Relaxed structures: Pm-3m NiAl(110) on Pm-3m BaZrO3(100)

3 cells of NiAl(110) on 2 of BaZrO3(100), with [1-10] along [010]; the film is strained by +3.8% and −2.1% in the plane and +0.7% along its normal. The learned potential PET-MAD placed the film on the substrate, for up to three pairs of terminations. DFT then relaxed up to 6 Å on each side of the interface, with the rest of the substrate held and the rest of the film rigid, and the same atoms of each slab alone.

The interface (18 Al, 10 Ba, 18 Ni, 30 O and 10 Zr atoms), relaxed in r2SCAN+rVV10:
86
Lattice="4.1947 0 0 0 8.3894 0 0 0 44.8" pbc="T T F"
O 2.089 2.092 6.736
O 2.089 6.287 6.736
Ba 0.007 0.002 6.886
Ba 0.007 4.197 6.886
Zr 2.098 2.097 8.777
O 4.193 2.091 8.803
O 2.095 4.192 8.803
Zr 2.098 6.291 8.777
O 4.193 6.285 8.803
O 2.095 8.387 8.803
O 2.097 2.096 10.928
O 2.097 6.29 10.928
Ba 0 -0.001 10.95
Ba 0 4.194 10.95
O 2.097 0 13.017
O 0 2.097 13.017
Zr 2.097 2.097 13.017
O 2.097 4.195 13.017
O 0 6.292 13.017
Zr 2.097 6.292 13.017
Ba 0 0 15.115
O 2.097 2.097 15.115
Ba 0 4.195 15.115
O 2.097 6.292 15.115
O 2.097 0 17.212
O 0 2.097 17.212
Zr 2.097 2.097 17.212
O 2.097 4.195 17.212
O 0 6.292 17.212
Zr 2.097 6.292 17.212
Ba 0 0 19.309
O 2.097 2.097 19.309
Ba 0 4.195 19.309
O 2.097 6.292 19.309
O 2.097 4.195 21.303
O 2.097 0 21.432
O 0 2.075 21.421
Zr 2.097 2.122 21.403
O 0 6.314 21.421
Zr 2.097 6.268 21.403
Ba 0 0 23.38
O 2.098 2.259 23.511
O 2.098 6.131 23.511
Ba 0 4.195 23.61
O 2.097 0 25.055
Zr 2.098 2.022 25.588
Zr 2.098 6.367 25.588
O 2.098 4.195 25.672
O 0 2.285 25.753
O 0 6.105 25.753
Al 0 2.691 27.672
Ni 2.098 4.195 27.728
Al 0 5.699 27.672
Al 0 0 27.992
Ni 2.098 1.345 28.135
Ni 2.098 7.044 28.135
Ni 0 4.195 29.671
Ni 0 1.449 29.934
Al 2.097 2.855 29.905
Al 2.097 5.534 29.905
Ni 0 6.941 29.934
Al 2.097 0 30.069
Al 4.19 2.828 31.921
Al 4.19 5.561 31.921
Al 4.191 0 31.966
Ni 2.092 1.447 31.956
Ni 2.092 4.195 31.979
Ni 2.092 6.942 31.956
Al 2.093 0 33.976
Ni 4.189 1.398 33.988
Al 2.093 2.797 33.976
Ni 4.189 4.195 33.988
Al 2.093 5.593 33.976
Ni 4.189 6.991 33.988
Al 0.001 0 36.021
Ni 2.099 1.398 35.967
Al 0.001 2.797 36.021
Ni 2.099 4.194 35.967
Al 0.001 5.593 36.021
Ni 2.099 6.991 35.967
Ni 0.001 1.398 37.962
Ni 0.001 4.195 37.962
Ni 0.001 6.991 37.962
Al 2.098 0.001 38.076
Al 2.098 2.798 38.076
Al 2.098 5.594 38.076

The strained slab of Pm-3m NiAl(110) alone (18 Al and 18 Ni atoms), relaxed in r2SCAN+rVV10:
36
Lattice="4.1947 0 0 0 8.3894 0 0 0 24" pbc="T T F"
Al 0.001 2.795 6.856
Al 0.001 5.592 6.856
Al 0.001 8.388 6.856
Ni 2.099 1.397 7.029
Ni 2.099 4.194 7.029
Ni 2.099 6.99 7.029
Ni 0.002 1.397 8.958
Al 2.099 2.796 8.958
Ni 0.002 4.194 8.958
Al 2.099 5.592 8.958
Ni 0.002 6.99 8.958
Al 2.099 8.388 8.958
Ni 2.098 1.397 10.975
Al 0 2.795 10.987
Ni 2.098 4.194 10.975
Al 0 5.592 10.987
Ni 2.098 6.99 10.975
Al 0 8.388 10.987
Ni 4.193 1.397 13.02
Al 2.097 2.795 13.009
Ni 4.193 4.193 13.02
Al 2.097 5.592 13.009
Ni 4.193 6.99 13.02
Al 2.097 8.388 13.009
Ni 2.102 1.397 15
Ni 2.102 4.193 15
Ni 2.102 6.989 15
Al 0.004 2.796 15.054
Al 0.004 5.592 15.054
Al 0.004 8.389 15.054
Ni 0.005 1.397 16.995
Ni 0.005 4.194 16.995
Ni 0.005 6.99 16.995
Al 2.102 0 17.109
Al 2.102 2.796 17.109
Al 2.102 5.593 17.109

The interface (18 Al, 10 Ba, 18 Ni, 30 O and 10 Zr atoms), relaxed in r2SCAN+rVV10:
86
Lattice="4.1947 0 0 0 8.3894 0 0 0 44.8" pbc="T T F"
O 0.002 2.095 6.669
Zr 2.095 2.093 6.697
O 2.101 4.192 6.67
O 0.002 6.289 6.669
Zr 2.095 6.288 6.697
O 2.101 8.387 6.67
Ba 4.193 4.192 8.604
Ba 4.193 8.387 8.604
O 2.1 2.096 8.68
O 2.1 6.29 8.68
O 0.001 2.095 10.79
Zr 2.095 2.096 10.799
O 2.1 4.194 10.792
O 0.001 6.289 10.79
Zr 2.095 6.291 10.799
O 2.1 8.388 10.792
Ba 0 0 12.875
O 2.097 2.097 12.875
Ba 0 4.195 12.875
O 2.097 6.292 12.875
O 2.097 0 14.972
O 0 2.097 14.972
Zr 2.097 2.097 14.972
O 2.097 4.195 14.972
O 0 6.292 14.972
Zr 2.097 6.292 14.972
Ba 0 0 17.069
O 2.097 2.097 17.069
Ba 0 4.195 17.069
O 2.097 6.292 17.069
O 2.097 0 19.167
O 0 2.097 19.167
Zr 2.097 2.097 19.167
O 2.097 4.195 19.167
O 0 6.292 19.167
Zr 2.097 6.292 19.167
Ba 0 0 21.231
Ba 0 4.196 21.241
O 2.098 2.158 21.262
O 2.098 6.233 21.263
O 2.098 0 23.174
O 0.001 2.131 23.318
O 0.001 6.259 23.319
Zr 2.098 2.091 23.366
Zr 2.098 6.299 23.368
O 2.098 4.195 23.482
Ba 0.001 0.001 25.169
Ba 0 4.192 25.327
O 2.099 1.846 25.473
O 2.099 6.548 25.473
Al 2.099 1.552 27.395
Al 2.099 6.844 27.395
Ni 0.002 0.004 28.063
Ni 0.002 2.762 28.157
Al 2.099 4.198 28.17
Ni 0.002 5.634 28.157
Ni 2.099 0.004 29.901
Ni 2.099 2.709 30.023
Ni 2.099 5.688 30.023
Al 0.002 7.025 30.05
Al 0.002 1.372 30.05
Al 0.002 4.199 30.076
Al 2.097 1.378 32.041
Al 2.098 4.198 32.028
Al 2.098 7.019 32.041
Ni 0 0.004 32.077
Ni 0 2.786 32.055
Ni 0 5.611 32.055
Ni 2.096 0.004 34.086
Al 0 1.402 34.075
Ni 2.096 2.8 34.086
Al 0 4.199 34.075
Ni 2.096 5.597 34.086
Al 0 6.995 34.075
Ni 0.005 0.003 36.066
Al 2.102 1.402 36.12
Ni 0.005 2.8 36.066
Al 2.102 4.199 36.12
Ni 0.005 5.596 36.066
Al 2.102 6.995 36.12
Ni 2.103 0.004 38.061
Ni 2.103 2.8 38.061
Ni 2.103 5.597 38.061
Al 0.005 1.403 38.175
Al 0.005 4.2 38.175
Al 0.005 6.996 38.175
